Relaxed structures: Imma SiB3(110) on I-42d CuGaS2(101)

2 cells of SiB3(110) on 3 of CuGaS2(101), with [001] along [11-1]; the film is strained by +3.9% and −3.8% in the plane and +0.1% along its normal. The learned potential PET-MAD placed the film on the substrate, for up to three pairs of terminations. DFT then relaxed up to 6 Å on each side of the interface, with the rest of the substrate held and the rest of the film rigid, and the same atoms of each slab alone.

The interface (168 B, 30 Cu, 30 Ga, 60 S and 56 Si atoms), relaxed in r2SCAN+rVV10:
344
Lattice="-2.6528 5.8653 0 -13.2638 -5.8653 0 0 0 61.44" pbc="T T F"
S -12.258 1.563 6.91
S -6.952 1.563 6.91
S -1.647 1.563 6.91
Cu -13.337 -5.598 7.465
Cu -10.684 0.267 7.465
Cu -5.378 0.267 7.465
Cu -13.569 -3.011 8.117
Cu -8.263 -3.011 8.117
Cu -5.611 2.854 8.117
S -14.495 -0.915 8.416
S -9.19 -0.915 8.416
S -3.884 -0.915 8.416
Ga -13.179 0.956 8.868
Ga -7.873 0.956 8.868
Ga -2.568 0.956 8.868
S -11.903 -3.18 9.573
S -9.251 2.685 9.573
S -3.945 2.685 9.573
Ga -10.619 -1.379 10.162
Ga -5.313 -1.379 10.162
Ga -2.66 4.486 10.162
S -11.946 0.38 10.747
S -6.64 0.38 10.747
S -1.335 0.38 10.747
Cu -13.263 -3.727 11.324
Cu -10.61 2.138 11.324
Cu -5.305 2.138 11.324
S -14.588 -1.967 11.924
S -9.282 -1.967 11.924
S -6.629 3.899 11.924
Cu -13.264 -0.2 12.515
Cu -7.958 -0.2 12.515
Cu -2.653 -0.2 12.515
S -11.937 -4.301 13.104
S -9.285 1.565 13.104
S -3.979 1.565 13.104
Ga -10.611 -2.533 13.698
Ga -7.958 3.332 13.698
Ga -2.653 3.332 13.698
S -11.94 -0.767 14.29
S -6.634 -0.767 14.29
S -3.982 5.098 14.29
Ga -13.264 -4.866 14.881
Ga -10.611 0.999 14.881
Ga -5.306 0.999 14.881
S -9.285 -3.099 15.475
S -6.632 2.767 15.475
S -1.326 2.767 15.475
Cu -13.264 -1.333 16.064
Cu -7.958 -1.333 16.064
Cu -5.306 4.532 16.064
S -14.588 0.433 16.655
S -9.282 0.433 16.655
S -3.977 0.433 16.655
Cu -10.611 -3.666 17.247
Cu -7.958 2.199 17.247
Cu -2.653 2.199 17.247
S -11.937 -1.901 17.836
S -6.632 -1.901 17.836
S -3.979 3.964 17.836
Ga -10.611 -0.134 18.43
Ga -5.306 -0.134 18.43
Ga -2.653 5.732 18.43
S -11.94 1.633 19.021
S -6.634 1.633 19.021
S -1.329 1.633 19.021
Ga -13.264 -2.466 19.613
Ga -7.958 -2.466 19.613
Ga -5.306 3.399 19.613
S -14.59 -0.699 20.207
S -9.285 -0.699 20.207
S -3.979 -0.699 20.207
Cu -13.264 1.066 20.796
Cu -7.958 1.066 20.796
Cu -2.653 1.066 20.796
S -11.935 -3.033 21.387
S -9.282 2.832 21.387
S -3.977 2.832 21.387
Cu -10.611 -1.267 21.979
Cu -5.306 -1.267 21.979
Cu -2.653 4.599 21.979
S -11.937 0.499 22.568
S -6.632 0.499 22.568
S -1.326 0.499 22.568
Ga -13.264 -3.599 23.162
Ga -10.611 2.266 23.162
Ga -5.306 2.266 23.162
S -14.593 -1.833 23.753
S -9.287 -1.833 23.753
S -6.634 4.032 23.753
Ga -2.756 -0.007 24.243
Ga -7.967 -0.049 24.332
Ga -13.188 -0.139 24.449
S -4.03 1.753 24.934
S -11.86 -4.177 24.953
S -9.237 1.725 24.988
Cu -2.703 3.516 25.457
Cu -10.521 -2.43 25.586
Cu -7.9 3.541 25.647
S -1.392 -0.582 25.903
S -6.624 -0.491 26.096
Cu -13.562 -4.572 26.329
S -11.84 -0.723 26.34
Cu -5.555 1.449 26.665
Cu -10.348 0.968 26.89
S -9.035 -3.1 27.183
S -14.583 -2.833 27.204
S -6.572 3.3 27.579
Ga -2.733 -0.616 27.772
Ga -7.85 -1.244 27.872
Ga -12.872 -1.749 28.173
S -4.079 1.054 28.321
S -9.514 -0.094 28.878
Ga -2.801 2.837 28.922
S -3.363 5.289 28.871
S -11.924 -3.583 29.343
Ga -9.6 -3.589 29.329
S -6.145 -0.975 29.413
Ga -7.163 3.279 29.898
S -12.951 -0.433 30.131
B -0.426 -0.015 30.637
B -8.695 0.182 30.583
B -12.685 -4.401 30.95
B -6.981 -0.144 30.872
B -7.574 1.542 30.929
Si -8.177 -3.181 31.144
B -14.612 -0.141 31.096
Si -2.653 2.63 31.202
B -8.168 -1.227 31.619
B -1.096 1.389 31.601
B -9.215 1.482 31.641
B -2.56 4.561 31.749
Si -3.406 -0.723 31.954
Si -11.515 -0.438 32.148
B -1.395 -0.337 32.111
B -9.537 -0.249 32.107
B -6.372 1.021 32.112
B -11.62 -4.778 32.311
Si -4.398 1.439 32.262
Si -9.761 -4.216 32.454
B -6.729 -0.681 32.56
B -7.794 1.981 32.634
B -13.048 -3.858 32.659
B -14.553 -0.629 32.772
Si -5.15 -1.925 33.094
Si -13.091 -1.941 33.31
B -8.314 -0.862 33.347
B -9.07 0.99 33.375
B -1.044 0.97 33.362
B -2.906 5.005 33.41
B -7.328 0.604 33.664
B -12.605 -5.21 33.766
B -3.918 2.043 34.14
B -9.222 -3.775 34.242
B -3.019 3.604 34.44
B -8.331 -2.238 34.453
B -10.111 1.843 34.484
B -2.148 1.815 34.452
Si -3.381 -1.183 34.581
Si -11.347 -1.194 34.784
B -9.9 -2.503 35.211
B -3.336 0.77 35.23
B -4.612 3.344 35.152
B -11.294 0.793 35.258
Si -6.397 0.532 35.503
Si -14.365 0.578 35.58
B -10.099 -4.167 35.738
B -7.088 -2.752 35.682
B -4.798 1.687 35.695
B -1.809 3.09 35.674
Si -13.521 -1.577 35.816
Si -5.487 -1.6 35.79
B -3.255 4.011 36.15
B -8.542 -1.843 36.173
B -9.947 1.445 36.227
B -1.989 1.444 36.227
Si -8.524 0.115 36.761
Si -0.566 0.115 36.761
B -9.754 -2.893 36.895
B -11.535 1.184 36.932
B -3.577 1.184 36.932
B -4.448 2.973 36.895
B -8.014 -3.164 37.242
B -2.709 2.701 37.242
B -12.561 -1.669 37.626
B -4.602 -1.669 37.626
B -10.842 -2.028 37.934
B -5.537 3.838 37.934
B -11.594 -0.197 37.971
B -3.635 -0.197 37.971
Si -12.017 -4.983 38.109
Si -6.711 0.883 38.109
B -12.107 -3.044 38.643
B -6.802 2.821 38.643
B -13.173 -0.394 38.702
B -5.215 -0.395 38.702
Si -7.462 -2.461 39.052
Si -2.156 3.405 39.052
B -13.477 -2.084 39.173
B -5.519 -2.084 39.173
B -10.42 -0.786 39.177
B -2.462 -0.786 39.177
Si -8.482 -0.403 39.3
Si -3.177 5.462 39.3
B -10.725 -2.474 39.644
B -5.42 3.391 39.644
B -11.791 0.177 39.706
B -3.833 0.177 39.706
Si -9.229 -3.748 40.242
Si -3.923 2.117 40.242
B -12.302 -2.669 40.378
B -13.052 -0.84 40.417
B -5.094 -0.84 40.417
B -6.996 3.196 40.378
B -11.334 -1.2 40.721
B -3.376 -1.2 40.721
B -13.232 -5.566 41.108
B -7.927 0.299 41.108
B -12.363 -4.048 41.418
B -7.058 1.817 41.418
B -14.142 0.027 41.457
B -6.184 0.027 41.457
Si -7.416 -2.984 41.588
Si -2.111 2.882 41.588
B -13.953 -4.311 42.122
B -8.648 1.554 42.122
B -15.353 -1.02 42.182
B -7.395 -1.02 42.182
Si -10.437 -1.264 42.532
Si -5.131 4.601 42.532
B -8.842 -0.109 42.65
B -0.884 -0.109 42.65
B -11.174 -4.56 42.665
B -5.868 1.306 42.665
Si -9.584 -3.398 42.78
Si -4.279 2.467 42.78
B -12.623 -3.649 43.13
B -7.317 2.216 43.13
B -14.022 -0.358 43.189
B -6.064 -0.358 43.189
Si -12.6 -1.687 43.723
Si -4.641 -1.687 43.723
B -15.61 -0.618 43.895
B -7.652 -0.618 43.895
B -8.523 1.171 43.858
B -0.565 1.171 43.858
B -12.089 -4.966 44.205
B -6.784 0.899 44.205
B -8.678 -3.471 44.588
B -3.372 2.394 44.588
B -7.71 -1.999 44.933
B -9.612 2.035 44.896
B -1.653 2.035 44.896
B -2.405 3.866 44.933
Si -10.786 -0.919 45.071
Si -2.828 -0.919 45.071
B -10.877 1.019 45.605
B -2.918 1.019 45.605
B -9.29 -2.196 45.665
B -3.985 3.669 45.665
Si -11.537 -4.263 46.014
Si -6.231 1.603 46.014
B -9.594 -3.886 46.136
B -14.495 -2.588 46.139
B -6.537 -2.588 46.139
B -4.288 1.979 46.136
Si -12.557 -2.206 46.262
Si -7.252 3.66 46.262
B -9.495 1.589 46.606
B -1.536 1.589 46.606
B -7.908 -1.625 46.668
B -2.603 4.241 46.668
Si -13.304 -5.55 47.205
Si -7.998 0.315 47.205
B -11.071 1.394 47.341
B -3.113 1.394 47.341
B -9.169 -2.642 47.379
B -3.864 3.224 47.379
B -7.451 -3.002 47.683
B -2.145 2.864 47.683
B -12.002 -1.503 48.07
B -4.044 -1.503 48.07
B -10.259 -1.775 48.419
B -11.133 0.015 48.381
B -3.174 0.015 48.381
B -4.954 4.09 48.419
Si -11.492 -4.786 48.551
Si -6.186 1.08 48.551
B -11.47 -2.822 49.144
B -12.723 -0.248 49.084
B -4.764 -0.248 49.084
B -6.164 3.043 49.144
Si -9.223 2.795 49.494
Si -1.265 2.795 49.494
B -12.928 -1.909 49.62
B -4.97 -1.909 49.62
B -9.921 -0.496 49.614
B -1.963 -0.496 49.614
Si -8.324 0.669 49.769
Si -0.366 0.669 49.769
B -10.116 -2.163 50.14
B -11.384 0.411 50.064
B -3.425 0.411 50.064
B -4.81 3.702 50.14
Si -8.669 -3.493 50.632
Si -3.363 2.373 50.632
B -12.589 -0.619 50.819
B -4.63 -0.619 50.819
B -11.712 -2.411 50.856
B -6.407 3.455 50.856
B -10.831 -0.881 51.133
B -2.873 -0.881 51.133
B -12.74 -5.25 51.618
B -7.434 0.616 51.618
B -13.657 0.247 51.911
B -5.699 0.247 51.911
B -11.777 -3.756 51.951
B -6.472 2.109 51.951
Si -6.948 -2.708 52.186
Si -1.643 3.158 52.186
B -14.915 -0.789 52.638
B -6.957 -0.789 52.638
B -13.388 -3.935 52.675
B -8.083 1.93 52.675
Si -10.277 -0.188 52.952
Si -2.319 -0.188 52.952
B -8.375 0.185 53.118
B -0.417 0.185 53.118
Si -11.26 1.889 53.064
Si -3.302 1.889 53.064
B -10.535 -4.311 53.151
B -5.229 1.554 53.151
B -11.972 -3.333 53.697
B -13.483 -0.226 53.651
B -5.525 -0.226 53.651
B -6.666 2.533 53.697
Si -11.873 -1.376 53.977
Si -3.914 -1.376 53.977
B -15.096 -0.168 54.246
B -7.138 -0.168 54.246
B -13.061 -4.544 54.251
B -7.756 1.321 54.251
B -11.477 -4.757 54.517
B -6.172 1.109 54.517

The strained slab of Imma SiB3(110) alone (168 B and 56 Si atoms), relaxed in r2SCAN+rVV10:
224
Lattice="-2.6528 5.8653 0 -13.2638 -5.8653 0 0 0 38.4" pbc="T T F"
B -8.465 0.155 7.341
B -0.507 0.155 7.341
B -12.82 -4.453 7.627
B -14.856 -0.05 7.601
B -6.897 -0.05 7.601
B -7.514 1.412 7.627
Si -8.068 -3.22 8.049
Si -2.763 2.646 8.048
B -7.982 -1.251 8.189
B -2.677 4.614 8.189
B -9.117 1.461 8.263
B -1.159 1.461 8.263
Si -11.367 -0.724 8.654
Si -3.409 -0.724 8.654
B -9.433 -0.311 8.728
B -1.475 -0.311 8.728
B -11.595 -4.798 8.771
B -6.289 1.067 8.771
Si -12.342 1.37 8.892
Si -4.383 1.37 8.892
B -14.528 -0.681 9.191
B -6.569 -0.681 9.191
B -13.008 -3.846 9.258
B -7.702 2.019 9.258
Si -12.991 -1.915 9.651
Si -5.032 -1.915 9.651
B -8.181 -0.839 9.928
B -2.876 5.026 9.928
B -8.935 0.956 9.977
B -0.977 0.956 9.977
B -12.527 -5.244 10.27
B -7.221 0.621 10.27
B -9.104 -3.75 10.703
B -3.799 2.115 10.703
B -8.229 -2.222 10.994
B -10.012 1.852 11.04
B -2.053 1.852 11.04
B -2.923 3.643 10.994
Si -11.271 -1.123 11.162
Si -3.313 -1.123 11.162
B -9.834 -2.463 11.694
B -4.529 3.402 11.694
B -11.221 0.819 11.785
B -3.263 0.819 11.785
Si -14.258 0.545 12.089
Si -6.299 0.545 12.089
B -10.033 -4.13 12.239
B -7.004 -2.72 12.227
B -4.728 1.735 12.239
B -1.698 3.146 12.228
Si -13.348 -1.586 12.354
Si -5.389 -1.586 12.354
B -8.476 -1.809 12.698
B -3.17 4.057 12.698
B -9.879 1.489 12.769
B -1.921 1.489 12.769
Si -8.457 0.16 13.303
Si -0.498 0.16 13.303
B -9.686 -2.848 13.437
B -4.38 3.017 13.437
B -11.467 1.229 13.475
B -3.509 1.229 13.475
B -7.946 -3.12 13.785
B -2.641 2.746 13.785
B -12.493 -1.625 14.168
B -4.535 -1.625 14.168
B -10.774 -1.984 14.476
B -11.526 -0.153 14.513
B -3.568 -0.153 14.513
B -5.469 3.882 14.476
Si -11.949 -4.938 14.651
Si -6.644 0.927 14.651
B -12.039 -3 15.185
B -13.106 -0.35 15.245
B -5.147 -0.35 15.245
B -6.734 2.866 15.185
Si -7.394 -2.416 15.594
Si -2.088 3.449 15.594
B -13.409 -2.039 15.716
B -5.451 -2.039 15.716
B -10.352 -0.742 15.719
B -2.394 -0.742 15.719
Si -8.414 -0.359 15.842
Si -3.109 5.506 15.842
B -10.657 -2.43 16.186
B -11.723 0.222 16.248
B -3.765 0.222 16.248
B -5.352 3.436 16.186
Si -9.161 -3.704 16.785
Si -3.856 2.161 16.785
B -12.234 -2.625 16.921
B -6.928 3.241 16.921
B -12.984 -0.795 16.959
B -5.026 -0.795 16.959
B -11.266 -1.155 17.263
B -3.308 -1.155 17.263
B -13.165 -5.522 17.65
B -7.859 0.344 17.65
B -12.295 -4.004 17.961
B -14.075 0.072 17.999
B -6.116 0.072 17.999
B -6.99 1.861 17.961
Si -7.349 -2.939 18.131
Si -2.043 2.926 18.131
B -13.885 -4.266 18.664
B -15.285 -0.975 18.724
B -7.327 -0.976 18.724
B -8.58 1.599 18.664
Si -10.369 -1.22 19.074
Si -5.064 4.646 19.074
B -11.106 -4.516 19.207
B -8.774 -0.064 19.192
B -0.816 -0.064 19.192
B -5.8 1.35 19.207
Si -9.516 -3.354 19.322
Si -4.211 2.511 19.322
B -12.555 -3.604 19.672
B -13.954 -0.313 19.732
B -5.996 -0.313 19.732
B -7.249 2.261 19.672
Si -12.532 -1.642 20.265
Si -4.574 -1.642 20.265
B -13.761 -4.65 20.4
B -15.542 -0.573 20.437
B -7.584 -0.573 20.437
B -8.455 1.215 20.4
B -12.021 -4.922 20.747
B -6.716 0.944 20.747
B -8.61 -3.427 21.131
B -3.304 2.438 21.131
B -9.544 2.08 21.439
B -1.586 2.08 21.439
B -7.643 -1.955 21.476
B -2.337 3.91 21.476
Si -10.719 -0.875 21.614
Si -2.76 -0.875 21.614
B -10.809 1.064 22.148
B -2.851 1.064 22.148
B -9.223 -2.152 22.207
B -3.917 3.713 22.207
Si -11.469 -4.218 22.557
Si -6.163 1.647 22.557
B -9.526 -3.841 22.678
B -14.427 -2.544 22.681
B -6.469 -2.544 22.681
B -4.221 2.024 22.678
Si -12.489 -2.161 22.805
Si -7.184 3.704 22.805
B -9.427 1.634 23.149
B -1.469 1.634 23.149
B -7.84 -1.58 23.211
B -2.535 4.285 23.211
Si -13.236 -5.506 23.747
Si -7.931 0.359 23.747
B -9.101 -2.597 23.922
B -11.004 1.439 23.883
B -3.045 1.439 23.883
B -3.796 3.268 23.922
B -7.383 -2.957 24.226
B -2.078 2.908 24.226
B -11.934 -1.458 24.613
B -3.976 -1.458 24.613
B -11.065 0.059 24.923
B -3.107 0.059 24.923
B -10.191 -1.73 24.962
B -4.886 4.135 24.962
Si -11.424 -4.741 25.093
Si -6.118 1.124 25.093
B -12.655 -0.203 25.627
B -4.697 -0.203 25.627
B -11.402 -2.777 25.687
B -6.096 3.088 25.687
Si -14.46 -3.026 26.037
Si -9.155 2.839 26.037
B -12.86 -1.864 26.162
B -4.902 -1.864 26.162
B -9.853 -0.452 26.156
B -1.895 -0.452 26.156
Si -13.562 -5.152 26.311
Si -8.257 0.713 26.311
B -11.316 0.455 26.606
B -3.358 0.455 26.606
B -10.048 -2.119 26.683
B -4.742 3.746 26.683
Si -8.601 -3.448 27.174
Si -3.296 2.417 27.174
B -11.645 -2.366 27.398
B -12.521 -0.574 27.361
B -4.563 -0.574 27.361
B -6.339 3.499 27.398
B -10.763 -0.837 27.675
B -2.805 -0.837 27.675
B -12.672 -5.205 28.16
B -7.366 0.66 28.16
B -11.71 -3.712 28.493
B -13.589 0.292 28.454
B -5.631 0.292 28.454
B -6.404 2.153 28.493
Si -6.88 -2.663 28.729
Si -1.575 3.202 28.729
B -13.32 -3.891 29.217
B -14.847 -0.744 29.181
B -6.889 -0.744 29.181
B -8.015 1.975 29.217
Si -10.209 -0.144 29.494
Si -2.251 -0.144 29.494
Si -11.192 1.933 29.606
Si -3.234 1.933 29.606
B -10.467 -4.266 29.694
B -8.308 0.229 29.66
B -0.349 0.229 29.66
B -5.161 1.599 29.694
B -11.904 -3.288 30.239
B -13.415 -0.181 30.193
B -5.457 -0.181 30.193
B -6.599 2.577 30.239
Si -11.805 -1.331 30.519
Si -3.847 -1.331 30.519
B -12.993 -4.5 30.793
B -15.028 -0.123 30.788
B -7.07 -0.123 30.788
B -7.688 1.366 30.793
B -11.409 -4.712 31.059
B -6.104 1.153 31.059

The interface (168 B, 30 Cu, 30 Ga, 60 S and 56 Si atoms), relaxed in r2SCAN+rVV10:
344
Lattice="-2.6528 5.8653 0 -13.2638 -5.8653 0 0 0 60.48" pbc="T T F"
S -14.59 -0.834 6.636
S -9.284 -0.834 6.636
S -3.979 -0.834 6.636
S -11.998 -3.13 7.623
S -9.345 2.735 7.623
S -4.04 2.735 7.623
Ga -13.644 0.771 7.761
Ga -8.339 0.771 7.761
Ga -3.034 0.771 7.761
Ga -10.619 -1.472 8.315
Ga -5.313 -1.472 8.315
Ga -2.661 4.394 8.315
S -11.863 0.371 9.044
S -6.557 0.371 9.044
S -1.252 0.371 9.044
Cu -13.165 -3.69 9.504
Cu -10.512 2.175 9.504
Cu -5.207 2.175 9.504
S -14.603 -1.992 10.145
S -9.297 -1.992 10.145
S -6.644 3.873 10.145
Cu -13.297 -0.219 10.726
Cu -7.991 -0.219 10.726
Cu -2.686 -0.22 10.726
S -11.937 -4.296 11.338
S -9.284 1.569 11.338
S -3.979 1.569 11.338
Ga -10.611 -2.533 11.928
Ga -7.958 3.332 11.928
Ga -2.653 3.332 11.928
S -11.94 -0.767 12.519
S -6.634 -0.767 12.519
S -3.982 5.098 12.519
Ga -13.264 -4.866 13.111
Ga -10.611 0.999 13.111
Ga -5.306 0.999 13.111
S -9.285 -3.099 13.704
S -6.632 2.767 13.704
S -1.326 2.767 13.704
Cu -13.264 -1.333 14.293
Cu -7.958 -1.333 14.293
Cu -5.306 4.532 14.293
S -14.588 0.433 14.885
S -9.282 0.433 14.885
S -3.977 0.433 14.885
Cu -10.611 -3.666 15.476
Cu -7.958 2.199 15.476
Cu -2.653 2.199 15.476
S -11.937 -1.901 16.066
S -6.632 -1.901 16.066
S -3.979 3.964 16.066
Ga -10.611 -0.134 16.659
Ga -5.306 -0.134 16.659
Ga -2.653 5.732 16.659
S -11.94 1.633 17.251
S -6.634 1.633 17.251
S -1.329 1.633 17.251
Ga -13.264 -2.466 17.842
Ga -7.958 -2.466 17.842
Ga -5.306 3.399 17.842
S -14.59 -0.699 18.436
S -9.285 -0.699 18.436
S -3.979 -0.699 18.436
Cu -13.264 1.066 19.025
Cu -7.958 1.066 19.025
Cu -2.653 1.066 19.025
S -11.935 -3.033 19.617
S -9.282 2.832 19.617
S -3.977 2.832 19.617
Cu -10.611 -1.267 20.208
Cu -5.306 -1.267 20.208
Cu -2.653 4.599 20.208
S -11.937 0.499 20.797
S -6.632 0.499 20.797
S -1.326 0.499 20.797
Ga -13.264 -3.599 21.391
Ga -10.611 2.266 21.391
Ga -5.306 2.266 21.391
S -14.593 -1.833 21.983
S -9.287 -1.833 21.983
S -6.634 4.032 21.983
Ga -13.264 -0.067 22.574
Ga -7.958 -0.067 22.574
Ga -2.653 -0.067 22.574
S -11.937 -4.165 23.168
S -9.285 1.701 23.168
S -3.979 1.701 23.168
Cu -10.611 -2.4 23.757
Cu -7.958 3.466 23.757
Cu -2.653 3.466 23.757
S -6.611 -0.679 24.268
S -3.876 5.292 24.273
S -12.029 -0.652 24.444
Cu -5.397 1.127 24.826
Cu -10.76 1.195 24.905
Cu -13.207 -4.665 24.994
S -6.596 2.921 25.431
S -14.539 -2.879 25.554
S -9.437 -3.018 25.743
Ga -7.926 -1.366 25.992
Ga -5.207 4.66 25.988
Ga -13.446 -0.967 26.289
S -9.2 0.461 26.439
S -3.917 0.549 26.423
S -12.022 -5.052 26.885
Ga -2.751 2.341 27.142
Ga -7.999 2.273 27.162
S -3.763 4.284 27.733
S -6.559 -1.771 27.769
Ga -10.325 -3.624 28.052
Cu -4.854 -0.417 28.218
S -12.379 -1.686 28.26
Cu -9.602 -0.486 28.422
S -6.266 1.595 28.463
S -10.677 1.672 28.944
Cu -5.559 3.737 28.878
Cu -12.983 -5.071 29.054
S -1.884 1.644 29.126
Cu -8.265 -2.038 29.662
Cu -13.744 -2.663 29.917
B -11.896 -0.94 30.008
B -3.994 -0.746 30.036
Si -11.249 -4.165 30.34
B -10.13 -1.094 30.328
B -10.924 0.507 30.345
B -2.889 0.622 30.416
B -2.368 -0.992 30.492
Si -6.209 1.723 30.635
B -11.32 -2.262 31.047
B -12.536 0.389 31.041
B -4.562 0.577 31.089
B -6.128 3.708 31.08
Si -6.823 -1.544 31.507
B -12.788 -1.327 31.531
B -4.871 -1.176 31.546
Si -13.063 -5.322 31.628
Si -14.805 -1.587 31.647
B -9.748 0.104 31.598
B -1.737 0.108 31.656
Si -7.848 0.573 31.751
B -9.993 -1.607 32.028
B -11.174 1.008 32.041
B -3.156 1.084 32.107
B -4.733 4.267 32.082
Si -8.486 -2.886 32.464
Si -3.233 2.998 32.625
B -11.579 -1.855 32.751
B -12.398 -0.007 32.784
B -4.424 0.057 32.796
B -6.334 4.079 32.797
B -10.674 -0.341 33.1
B -2.708 -0.304 33.143
B -12.554 -4.712 33.52
B -7.287 1.14 33.569
B -11.656 -3.205 33.822
B -6.397 2.684 33.837
B -13.466 0.879 33.855
B -5.525 0.903 33.866
Si -6.775 -2.114 34.013
Si -14.686 -2.098 34.067
B -13.262 -3.441 34.541
B -14.672 -0.141 34.619
B -6.714 -0.15 34.626
B -7.987 2.43 34.556
Si -9.76 -0.41 34.925
Si -1.798 -0.392 34.954
B -13.472 -5.097 35.07
B -10.449 -3.702 35.062
B -8.173 0.762 35.092
B -5.169 2.174 35.066
Si -8.853 -2.547 35.189
Si -3.568 3.332 35.189
B -11.914 -2.784 35.533
B -6.623 3.086 35.544
B -13.323 0.514 35.607
B -5.365 0.514 35.607
Si -11.901 -0.815 36.141
Si -3.943 -0.815 36.141
B -13.13 -3.823 36.276
B -14.912 0.254 36.313
B -6.953 0.254 36.313
B -7.825 2.042 36.276
B -11.391 -4.095 36.623
B -6.085 1.771 36.623
B -7.979 -2.6 37.006
B -2.674 3.265 37.006
B -14.219 -2.959 37.314
B -8.913 2.907 37.314
B -14.97 -1.128 37.351
B -7.012 -1.128 37.351
Si -10.088 -0.048 37.489
Si -2.13 -0.048 37.489
B -10.178 1.891 38.024
B -2.22 1.891 38.024
B -8.592 -1.325 38.083
B -3.286 4.54 38.083
Si -10.838 -3.391 38.432
Si -5.533 2.474 38.432
B -8.895 -3.014 38.554
B -13.796 -1.717 38.557
B -5.838 -1.717 38.557
B -3.59 2.851 38.554
Si -11.859 -1.334 38.68
Si -3.9 -1.334 38.68
B -14.102 -3.405 39.025
B -8.796 2.461 39.025
B -15.168 -0.753 39.086
B -7.21 -0.753 39.086
Si -12.605 -4.679 39.623
Si -7.3 1.186 39.623
B -8.47 -1.77 39.798
B -10.373 2.266 39.759
B -2.415 2.266 39.759
B -3.165 4.095 39.798
B -14.711 -2.13 40.101
B -6.752 -2.13 40.101
B -11.303 -0.631 40.488
B -3.345 -0.631 40.488
B -9.561 -0.904 40.838
B -10.434 0.886 40.799
B -2.476 0.886 40.799
B -4.255 4.962 40.838
Si -10.793 -3.914 40.969
Si -5.487 1.951 40.969
B -12.024 0.624 41.502
B -4.066 0.624 41.502
B -10.771 -1.951 41.563
B -5.466 3.915 41.563
Si -13.813 -2.195 41.913
Si -5.855 -2.195 41.913
B -12.219 -1.04 42.031
B -4.261 -1.04 42.031
B -9.245 0.375 42.046
B -1.286 0.375 42.046
Si -12.961 -4.329 42.16
Si -7.655 1.536 42.16
B -10.694 1.286 42.51
B -2.735 1.286 42.51
B -9.44 -1.288 42.57
B -4.135 4.577 42.57
Si -8.018 -2.617 43.104
Si -2.712 3.248 43.104
B -11.9 0.24 43.238
B -3.941 0.24 43.238
B -11.028 -1.548 43.275
B -5.723 4.317 43.275
B -10.16 -0.031 43.586
B -2.202 -0.031 43.586
B -12.054 -4.402 43.969
B -6.749 1.463 43.969
B -11.087 -2.93 44.314
B -12.988 1.105 44.277
B -5.03 1.105 44.277
B -5.782 2.935 44.314
Si -14.163 -1.85 44.452
Si -6.205 -1.85 44.452
B -12.667 -3.127 45.045
B -14.253 0.089 44.986
B -6.295 0.089 44.986
B -7.361 2.738 45.045
Si -9.608 0.672 45.395
Si -1.649 0.672 45.395
B -12.97 -4.817 45.517
B -9.913 -3.519 45.52
B -7.665 1.049 45.517
B -4.607 2.346 45.52
Si -7.975 -3.136 45.643
Si -2.67 2.729 45.643
B -11.285 -2.555 46.049
B -12.871 0.658 45.987
B -4.913 0.658 45.987
B -5.979 3.31 46.049
Si -11.375 -0.616 46.585
Si -3.417 -0.616 46.585
B -14.448 0.464 46.722
B -6.49 0.464 46.722
B -12.546 -3.572 46.76
B -7.24 2.293 46.76
B -10.827 -3.932 47.064
B -5.522 1.933 47.064
B -7.42 -2.433 47.451
B -2.115 3.432 47.451
B -13.636 -2.706 47.8
B -14.509 -0.916 47.761
B -6.551 -0.916 47.761
B -8.33 3.16 47.8
Si -9.562 0.149 47.931
Si -1.604 0.149 47.931
B -8.141 -1.178 48.465
B -9.541 2.113 48.525
B -1.582 2.113 48.525
B -2.835 4.687 48.465
Si -9.947 -4.001 48.875
Si -4.641 1.864 48.875
B -8.346 -2.839 49
B -13.298 -1.427 48.994
B -5.339 -1.427 48.994
B -3.041 3.026 49
Si -11.701 -0.262 49.149
Si -3.743 -0.262 49.149
B -14.76 -0.52 49.445
B -6.802 -0.52 49.445
B -13.492 -3.094 49.521
B -8.187 2.771 49.521
Si -12.046 -4.423 50.013
Si -6.74 1.442 50.013
B -8.007 -1.549 50.2
B -9.783 2.524 50.237
B -1.825 2.524 50.237
B -2.701 4.316 50.2
B -14.207 -1.812 50.514
B -6.249 -1.812 50.514
B -10.811 -0.315 50.999
B -2.852 -0.315 50.999
B -9.075 -0.683 51.292
B -9.848 1.178 51.331
B -1.89 1.178 51.331
B -3.77 5.182 51.292
Si -10.325 -3.639 51.567
Si -5.019 2.227 51.567
B -10.334 -1.719 52.019
B -5.028 4.146 52.019
B -11.459 0.999 52.056
B -3.501 0.999 52.056
Si -13.654 -1.119 52.333
Si -5.695 -1.119 52.333
Si -11.984 -4.907 52.444
Si -6.678 0.958 52.444
B -11.752 -0.746 52.498
B -3.794 -0.746 52.498
B -8.606 0.624 52.532
B -0.647 0.624 52.532
B -8.901 -1.157 53.031
B -3.596 4.709 53.031
B -10.043 1.602 53.078
B -2.085 1.602 53.078
Si -7.291 -2.306 53.357
Si -1.985 3.559 53.357
B -10.514 -1.098 53.626
B -2.556 -1.099 53.626
B -11.132 0.39 53.632
B -3.174 0.39 53.632
B -9.548 0.178 53.897
B -1.59 0.178 53.897
